Relaxed surfaces of Ba4P2Pd (I-42d)

Miller indices refer to the conventional cell with roughly a = 9.7 Å, c = 9.7 Å. A slab's termination, or an adsorbate's site, needn't be the most stable one. Unless it was free, the lattice is the bulk crystal's, which may come from another functional.

A (001) slab (24 Ba, 12 P and 6 Pd atoms), relaxed in r2SCAN+rVV10:
42
Lattice="9.7129 0 0 0 9.7129 0 0 0 30.3594" pbc="T T F"
Ba 1.35 2.073 7.989
Ba 8.352 6.388 8.515
Pd 0.173 9.105 9.147
P 8.745 3.389 9.191
Ba 6.862 0.695 9.624
Ba 3.205 8.986 9.902
P 3.61 2.357 10.153
P 5.852 7.228 10.163
Ba 2.83 5.391 10.897
Ba 6.3 4.086 11.063
Pd 9.531 4.774 11.066
Ba 0.438 1.922 11.956
Ba 9.105 7.906 12.151
P 7.12 1.148 12.711
P 2.446 8.415 12.791
Ba 5.558 7.863 13.281
Ba 3.983 1.675 13.356
Pd 4.719 4.783 13.896
Ba 7.878 4.17 14.611
Ba 1.661 5.542 14.573
P 1.074 2.428 15.18
P 8.409 7.285 15.18
Ba 7.878 0.686 15.748
Ba 1.661 9.027 15.786
Pd 4.719 0.073 16.463
Ba 3.983 3.181 17.004
Ba 5.558 6.706 17.078
P 7.12 3.708 17.649
P 2.446 6.154 17.569
Ba 9.105 6.663 18.209
Ba 0.438 2.934 18.403
Pd 9.531 0.083 19.293
Ba 6.3 0.771 19.296
Ba 2.83 9.178 19.463
P 3.61 2.499 20.206
P 5.852 7.342 20.196
Ba 3.205 5.584 20.458
Ba 6.862 4.161 20.735
P 8.745 1.468 21.168
Pd 0.173 5.465 21.212
Ba 8.352 8.182 21.845
Ba 1.35 2.784 22.371

A (001) slab (24 Ba, 12 P and 6 Pd atoms), relaxed in r2SCAN+rVV10 with the first 17 atoms held:
42
Lattice="9.7129 0 0 0 9.7129 0 0 0 29.7651" pbc="T T F"
Ba 7.96 0.692 12.159
Ba 1.753 9.021 12.159
Pd 4.856 0 12.753
Ba 4.165 3.104 13.347
Ba 5.548 6.609 13.347
P 7.285 3.636 13.966
P 2.428 6.077 13.966
Ba 0.692 3.104 14.585
Ba 9.021 6.609 14.585
Pd 0 0 15.18
Ba 6.609 0.692 15.774
Ba 3.104 9.021 15.774
P 3.636 2.428 16.393
P 6.077 7.285 16.393
Ba 6.609 4.165 17.012
Ba 3.104 5.548 17.012
Pd 0 4.856 17.606
Pd 0 4.856 8.358
Ba 0.394 1.848 8.583
Ba 9.319 7.865 8.583
P 7.242 0.8 9.19
P 2.47 8.913 9.19
Ba 4.267 1.836 9.602
Ba 5.446 7.877 9.602
Pd 4.856 4.856 10.674
Ba 7.892 4.202 10.791
Ba 1.821 5.511 10.791
P 1.204 2.442 11.609
P 8.509 7.271 11.609
Ba 0.553 1.772 18.143
Ba 9.16 7.941 18.143
P 7.141 1.181 18.952
P 2.572 8.532 18.952
Ba 4.081 1.864 19.377
Ba 5.632 7.849 19.377
Pd 4.856 4.856 19.863
Ba 7.93 4.353 20.616
Ba 1.783 5.36 20.616
P 0.808 2.343 21.24
P 8.905 7.37 21.24
Ba 7.973 0.559 21.78
Ba 1.74 9.153 21.78

A (100) slab (24 Ba, 12 P and 6 Pd atoms), relaxed in r2SCAN+rVV10 with the first 17 atoms held:
42
Lattice="9.7129 0 0 0 9.7063 0 0 0 30.3693" pbc="T T F"
Ba 3.104 1.832 12.756
Ba 1.753 5.447 12.756
P 2.428 8.493 13.285
Ba 5.548 7.874 13.817
Ba 9.021 9.112 13.817
P 6.077 1.213 14.493
P 8.492 6.066 14.493
Ba 9.021 3.021 15.169
Ba 5.548 4.259 15.169
P 2.428 3.64 15.701
Ba 3.104 0.594 16.23
Ba 1.753 6.685 16.23
Pd 0 0 16.921
Pd 4.856 7.28 16.921
Ba 6.609 0.594 17.613
Ba 7.96 6.685 17.613
P 7.285 3.64 18.142
Ba 8.524 6.698 8.135
P 7.364 3.989 8.707
Ba 4.291 4.036 8.882
Ba 0.607 3.07 9.071
P 1.587 6.027 9.497
P 3.375 1.209 9.695
Ba 4.287 7.9 10.159
Ba 0.89 9.031 10.519
P 7.449 8.319 10.75
Ba 6.591 1.627 10.984
Ba 7.776 5.292 11.552
Pd 9.656 2.371 12.066
Pd 4.766 4.835 12.052
Ba 0.625 2.994 18.591
Ba 4.231 4.29 18.589
P 3.471 1.281 19.583
P 1.388 6.005 19.584
Ba 4.272 7.816 20.171
P 7.286 8.497 20.205
Ba 0.589 9.176 20.169
Ba 6.421 1.817 21.073
Ba 8.153 5.474 21.077
Pd 9.458 2.467 21.59
Pd 5.115 4.823 21.584
Ba 2.43 3.645 21.861

A (211) slab (24 Ba, 12 P and 6 Pd atoms), relaxed in r2SCAN+rVV10 with the first 16 atoms held:
42
Lattice="8.4097 0 0 -0.0076 13.7314 0 0 0 27.6291" pbc="T T F"
Ba 1.736 5.096 11.799
Ba 5.875 6.938 11.865
Ba 3.245 12.838 12.423
Ba 7.45 12.826 12.403
Pd 1.404 1.721 12.883
P 5.608 10.298 12.88
Ba 7.279 3.495 13.828
Ba 3.155 8.518 13.788
P 4.202 5.159 13.876
Pd 0 6.87 13.874
P 5.606 0.863 14.364
P 1.403 11.162 14.375
Ba 3.14 2.631 15.456
Ba 7.36 9.485 15.463
Ba 0.274 0.074 15.83
Ba 4.537 11.963 15.764
Ba 3.435 0.482 8.135
Ba 4.742 5.657 8.573
Ba 0.582 5.989 8.552
P 2.585 3.4 8.944
Pd 6.753 8.112 8.93
Ba 0.086 1.622 9.783
Ba 4.502 10.269 9.789
P 1.61 12.387 9.836
Pd 5.605 13.614 10.042
P 2.804 7.607 10.319
P 7.019 4.349 10.485
Ba 0.377 9.638 10.881
Ba 4.526 2.583 11.444
Ba 5.966 6.048 16.276
Ba 1.917 6.068 16.813
Pd 4.083 8.78 16.843
P 0.024 3.376 17.189
Ba 5.902 1.354 17.718
P 7.054 11.973 17.783
Pd 2.899 13.686 17.771
Ba 1.441 10.525 17.87
P 4.306 4.143 18.323
P 8.052 7.766 18.331
Ba 5.82 9.612 19.21
Ba 2.056 2.33 19.267
Ba 7.06 5.044 19.481

A (112) slab (24 Ba, 12 P and 6 Pd atoms), relaxed in r2SCAN+rVV10 with the first 18 atoms held:
42
Lattice="8.4097 0 0 0 13.7361 0 0 0 27.2842" pbc="T T F"
Ba 5.867 5.162 11.457
Ba 1.662 12.008 11.457
Ba 3.147 7.618 11.863
Ba 7.352 9.552 11.863
Ba 0.437 1.728 12.323
Ba 4.642 1.706 12.323
P 2.79 4.288 12.874
P 6.995 12.882 12.874
Ba 0.324 6.118 13.858
P 5.6 7.722 13.859
P 1.395 9.448 13.859
Ba 4.529 11.052 13.858
Pd 2.793 0 14.357
Pd 6.998 3.434 14.357
Ba 4.463 5.14 15.421
Ba 0.258 12.03 15.421
Ba 5.948 0.75 15.827
Ba 1.743 2.684 15.827
Ba 0.628 0.294 8.048
Ba 4.833 3.14 8.048
Ba 6.22 8.411 8.491
Ba 2.016 8.759 8.491
P 4.047 6.121 8.875
P 8.252 11.049 8.875
P 2.977 1.132 9.7
P 7.182 2.302 9.7
Ba 1.58 4.282 9.894
Ba 5.785 12.888 9.894
Pd 0.004 7.04 10.306
Pd 4.209 10.13 10.306
Ba 7.368 8.477 16.618
Ba 3.163 8.693 16.618
P 1.212 5.837 16.831
P 5.417 11.333 16.831
P 0.042 0.841 17.697
P 4.247 2.593 17.697
Ba 7.154 3.874 18.021
Ba 2.949 13.296 18.021
Pd 5.323 6.626 18.152
Pd 1.118 10.544 18.152
Ba 3.046 5.02 19.14
Ba 7.251 12.15 19.14

A (321) slab (32 Ba, 16 P and 8 Pd atoms), relaxed in r2SCAN+rVV10 with the first 27 atoms held:
56
Lattice="8.4097 0 0 -2.816 20.9737 0 0 0 27.6018" pbc="T T F"
P 2.798 5.996 11.802
Ba 4.471 8.682 11.772
Ba 4.559 0.772 11.915
P 1.394 10.306 12.135
P 2.8 15.542 12.128
Ba 4.642 18.114 12.138
Ba 0.437 18.122 12.159
Pd 5.601 11.988 12.456
Ba 1.736 3.148 12.679
Ba 0.346 13.622 12.683
Ba 5.875 4.944 13.092
Pd -1.412 20.602 13.105
Ba 0.332 7.526 13.208
P -1.405 16.107 13.759
Ba 7.279 1.192 14.368
P 2.79 19.48 14.397
Ba 4.551 14.255 14.51
P 4.202 2.817 14.73
P 5.608 8.052 14.724
Ba -0.959 10.624 14.734
Ba 3.245 10.632 14.755
Pd 0 4.498 15.051
Ba 3.155 6.132 15.279
Ba 1.728 16.631 15.275
Pd 1.397 13.112 15.7
Ba 5.867 18.428 15.687
Ba 3.14 0.036 15.804
Ba 0.584 20.368 8.274
Ba 1.451 16.26 9.14
P 0.142 13.5 9.495
P -1.231 18.105 9.541
P 2.591 2.124 9.585
Ba 4.713 4.438 9.646
Ba 0.591 4.834 9.725
Pd 2.77 19.368 9.945
Ba 0.098 0.201 10.106
Ba -0.795 10.619 10.089
Pd 6.798 7.029 10.468
Ba 2.947 12.54 10.592
Ba 6.097 15.216 10.56
P 7.02 2.799 11.164
P 1.404 8.605 16.182
Ba 7.421 6.756 16.907
P 5.347 11.993 16.869
Ba -1.309 14.749 17.064
P 4.264 16.238 17.208
P 0.012 0.572 17.288
Ba 6.034 2.877 17.545
Ba 2.122 3.074 17.498
Pd 0.043 17.978 17.538
Ba 4.154 8.889 17.693
Ba 3.052 19.399 17.886
Pd 4.607 5.77 18.059
Ba 3.116 13.576 18.165
P 4.019 0.904 18.693
Ba -1.092 20.15 19.425
